Relaxed structures from a DFT study of CH2CHCHC adsorbed on Si-terminated C49-TiSi2(021) (axes a < c < b)

They can include metastable forms and reference structures, such as a clean host or a free molecule. Learned potentials proposed many of the starting structures, and made any amorphous part.

A slab (C4H4Si60Ti30), relaxed in rev-vdW-DF2 with the first 50 atoms held:
98
Lattice="11.7086 0 0 -1.6479 11.592 0 0 0 25" pbc="T T F"
Si 1.822 2.099 6
Si 10.859 4.418 6
Si 8.188 6.736 6
Si 5.517 9.055 6
Si 2.845 11.373 6
Si 8.806 2.053 6.371
Si 6.135 4.371 6.371
Si 3.464 6.689 6.371
Si 0.793 9.008 6.371
Si 9.83 11.326 6.371
Ti 7.108 0.096 7.026
Ti 4.437 2.414 7.026
Ti 1.766 4.732 7.026
Ti -0.906 7.051 7.026
Ti 8.132 9.369 7.026
Ti 11.299 2.226 7.299
Ti 8.627 4.544 7.299
Ti 5.956 6.863 7.299
Ti 3.285 9.181 7.299
Ti 0.614 11.499 7.299
Si 9.6 0.269 7.954
Si 6.929 2.587 7.954
Si 4.258 4.906 7.954
Si 1.586 7.224 7.954
Si -1.085 9.543 7.954
Si 4.876 0.222 8.325
Si 2.205 2.541 8.325
Si -0.466 4.859 8.325
Si 8.571 7.177 8.325
Si 5.9 9.496 8.325
Si 0.732 0.844 9.162
Si 9.77 3.162 9.162
Si 7.098 5.481 9.162
Si 4.427 7.799 9.162
Si 1.756 10.117 9.162
Si 7.717 0.797 9.533
Si 5.045 3.115 9.533
Si 2.374 5.434 9.533
Si -0.297 7.752 9.533
Si 8.74 10.07 9.533
Ti 3.347 1.158 10.188
Ti 0.676 3.477 10.188
Ti 9.713 5.795 10.188
Ti 7.042 8.114 10.188
Ti 4.371 10.432 10.188
Ti 10.209 0.97 10.46
Ti 7.538 3.289 10.46
Ti 4.866 5.607 10.46
Ti 2.195 7.926 10.46
Ti -0.476 10.244 10.46
Si 5.846 1.339 11.135
Si 3.162 3.663 11.147
Si 0.515 5.968 11.138
Si 9.53 8.309 11.126
Si 6.875 10.601 11.146
Si 1.143 1.331 11.506
Si 10.166 3.592 11.473
Si 7.47 5.937 11.48
Si 4.846 8.264 11.507
Si 2.186 10.614 11.521
Si 8.703 1.9 12.309
Si 6.002 4.252 12.317
Si 3.354 6.593 12.331
Si 0.739 8.942 12.34
Si 9.746 11.215 12.316
Si 10.279 6.442 12.718
Si 3.931 1.846 12.815
Si 4.968 11.106 12.816
Si 1.242 4.171 12.911
Si 7.662 8.768 12.909
Ti 8.528 4.423 13.211
Ti 11.249 2.168 13.334
Ti 3.28 9.131 13.335
Ti 0.567 11.496 13.334
Ti 5.908 6.809 13.351
Ti 6.475 2.061 13.612
Ti 3.767 4.393 13.627
Ti 1.057 6.75 13.602
Ti 10.223 8.981 13.56
Ti 7.51 11.305 13.615
Si 10.963 4.71 14.291
Si 8.453 6.856 14.296
Si 4.829 0.169 14.373
Si 2.132 2.439 14.374
Si 5.814 9.407 14.369
Si 8.92 2.15 14.616
Si 6.222 4.485 14.631
Si 3.505 6.824 14.646
Si 9.95 11.396 14.628
Si 1.056 9.297 14.73
C -0.069 7.871 15.081
C 10.458 7.876 15.799
C 9.574 6.68 15.943
C 10.347 5.351 16.023
H 9.693 4.56 16.425
H 10.154 8.756 16.387
H -0.505 5.469 16.711
H 8.905 6.794 16.811

A slab (C4H4Si60Ti30), relaxed in rev-vdW-DF2 with the first 50 atoms held:
98
Lattice="11.7086 0 0 -1.6479 11.592 0 0 0 25" pbc="T T F"
Si 1.822 2.099 6
Si 10.859 4.418 6
Si 8.188 6.736 6
Si 5.517 9.055 6
Si 2.845 11.373 6
Si 8.806 2.053 6.371
Si 6.135 4.371 6.371
Si 3.464 6.689 6.371
Si 0.793 9.008 6.371
Si 9.83 11.326 6.371
Ti 7.108 0.096 7.026
Ti 4.437 2.414 7.026
Ti 1.766 4.732 7.026
Ti -0.906 7.051 7.026
Ti 8.132 9.369 7.026
Ti 11.299 2.226 7.299
Ti 8.627 4.544 7.299
Ti 5.956 6.863 7.299
Ti 3.285 9.181 7.299
Ti 0.614 11.499 7.299
Si 9.6 0.269 7.954
Si 6.929 2.587 7.954
Si 4.258 4.906 7.954
Si 1.586 7.224 7.954
Si -1.085 9.543 7.954
Si 4.876 0.222 8.325
Si 2.205 2.541 8.325
Si -0.466 4.859 8.325
Si 8.571 7.177 8.325
Si 5.9 9.496 8.325
Si 0.732 0.844 9.162
Si 9.77 3.162 9.162
Si 7.098 5.481 9.162
Si 4.427 7.799 9.162
Si 1.756 10.117 9.162
Si 7.717 0.797 9.533
Si 5.045 3.115 9.533
Si 2.374 5.434 9.533
Si -0.297 7.752 9.533
Si 8.74 10.07 9.533
Ti 3.347 1.158 10.188
Ti 0.676 3.477 10.188
Ti 9.713 5.795 10.188
Ti 7.042 8.114 10.188
Ti 4.371 10.432 10.188
Ti 10.209 0.97 10.46
Ti 7.538 3.289 10.46
Ti 4.866 5.607 10.46
Ti 2.195 7.926 10.46
Ti -0.476 10.244 10.46
Si 5.84 1.331 11.13
Si 3.183 3.652 11.121
Si 0.504 5.974 11.139
Si 9.531 8.306 11.116
Si 6.862 10.606 11.128
Si 1.148 1.318 11.505
Si 10.152 3.608 11.513
Si 7.511 5.957 11.509
Si 4.846 8.282 11.515
Si 2.172 10.6 11.515
Si 8.702 1.928 12.346
Si 6.047 4.261 12.324
Si 3.377 6.583 12.323
Si 0.699 8.903 12.322
Si 9.734 11.223 12.322
Si 3.918 1.82 12.804
Si 1.288 4.129 12.797
Si 10.261 6.502 12.773
Si 7.612 8.77 12.8
Si 4.947 11.097 12.8
Ti 5.916 6.799 13.333
Ti 3.235 9.128 13.337
Ti 0.554 11.453 13.335
Ti 11.259 2.16 13.371
Ti 8.56 4.492 13.373
Ti 6.436 2.041 13.581
Ti 3.803 4.362 13.602
Ti 1.155 6.713 13.607
Ti 10.146 9.018 13.594
Ti 7.48 11.292 13.578
Si -0.628 4.737 14.203
Si 5.809 9.389 14.35
Si 4.786 0.118 14.351
Si 2.162 2.436 14.373
Si 8.466 7.117 14.368
Si 3.586 6.788 14.634
Si 0.863 9.13 14.633
Si 9.873 11.424 14.648
Si 8.846 2.083 14.697
Si 6.224 4.43 14.651
C 10.112 3.369 15.089
C -0.036 5.576 15.844
H 1.031 5.877 15.93
H -0.644 6.49 15.987
C 10.509 3.532 16.506
C -0.396 4.548 16.877
H 10.158 2.8 17.242
H -0.046 4.669 17.905

A slab (C4H4Si60Ti30), relaxed in rev-vdW-DF2 with the first 50 atoms held:
98
Lattice="11.7086 0 0 -1.6479 11.592 0 0 0 25" pbc="T T F"
Si 1.822 2.099 6
Si 10.859 4.418 6
Si 8.188 6.736 6
Si 5.517 9.055 6
Si 2.845 11.373 6
Si 8.806 2.053 6.371
Si 6.135 4.371 6.371
Si 3.464 6.689 6.371
Si 0.793 9.008 6.371
Si 9.83 11.326 6.371
Ti 7.108 0.096 7.026
Ti 4.437 2.414 7.026
Ti 1.766 4.732 7.026
Ti -0.906 7.051 7.026
Ti 8.132 9.369 7.026
Ti 11.299 2.226 7.299
Ti 8.627 4.544 7.299
Ti 5.956 6.863 7.299
Ti 3.285 9.181 7.299
Ti 0.614 11.499 7.299
Si 9.6 0.269 7.954
Si 6.929 2.587 7.954
Si 4.258 4.906 7.954
Si 1.586 7.224 7.954
Si -1.085 9.543 7.954
Si 4.876 0.222 8.325
Si 2.205 2.541 8.325
Si -0.466 4.859 8.325
Si 8.571 7.177 8.325
Si 5.9 9.496 8.325
Si 0.732 0.844 9.162
Si 9.77 3.162 9.162
Si 7.098 5.481 9.162
Si 4.427 7.799 9.162
Si 1.756 10.117 9.162
Si 7.717 0.797 9.533
Si 5.045 3.115 9.533
Si 2.374 5.434 9.533
Si -0.297 7.752 9.533
Si 8.74 10.07 9.533
Ti 3.347 1.158 10.188
Ti 0.676 3.477 10.188
Ti 9.713 5.795 10.188
Ti 7.042 8.114 10.188
Ti 4.371 10.432 10.188
Ti 10.209 0.97 10.46
Ti 7.538 3.289 10.46
Ti 4.866 5.607 10.46
Ti 2.195 7.926 10.46
Ti -0.476 10.244 10.46
Si 5.846 1.336 11.134
Si 3.183 3.659 11.144
Si 0.5 5.981 11.128
Si 9.538 8.294 11.131
Si 6.865 10.609 11.133
Si 1.111 1.286 11.479
Si 10.173 3.633 11.495
Si 7.508 5.956 11.521
Si 4.838 8.268 11.505
Si 2.173 10.586 11.504
Si 8.676 1.952 12.334
Si 6.049 4.273 12.348
Si 0.7 8.882 12.314
Si 9.714 11.208 12.329
Si 3.39 6.554 12.353
Si 3.913 1.793 12.792
Si 1.242 4.156 12.801
Si 10.303 6.478 12.805
Si 7.627 8.798 12.806
Si 4.954 11.094 12.794
Ti 11.22 2.178 13.297
Ti 8.622 4.495 13.325
Ti 5.911 6.843 13.345
Ti 3.243 9.122 13.311
Ti 0.56 11.415 13.308
Ti 6.389 2.071 13.645
Ti 1.137 6.684 13.609
Ti 10.166 9.02 13.608
Ti 7.473 11.343 13.619
Ti 3.834 4.283 13.721
Si 1.977 2.308 14.232
Si 4.782 0.037 14.311
Si -0.566 4.79 14.351
Si 8.515 7.126 14.367
Si 5.822 9.409 14.355
Si 0.883 9.097 14.627
Si 9.911 11.45 14.645
Si 8.855 2.186 14.651
Si 6.409 4.58 14.729
Si 3.588 6.787 14.672
C 5.191 3.274 15.099
H 2.833 4.314 15.623
C 2.483 3.26 15.856
C 4.799 2.643 16.334
H 1.52 3.443 16.362
C 3.488 2.574 16.691
H 5.559 2.178 16.975
H 3.164 2.018 17.574
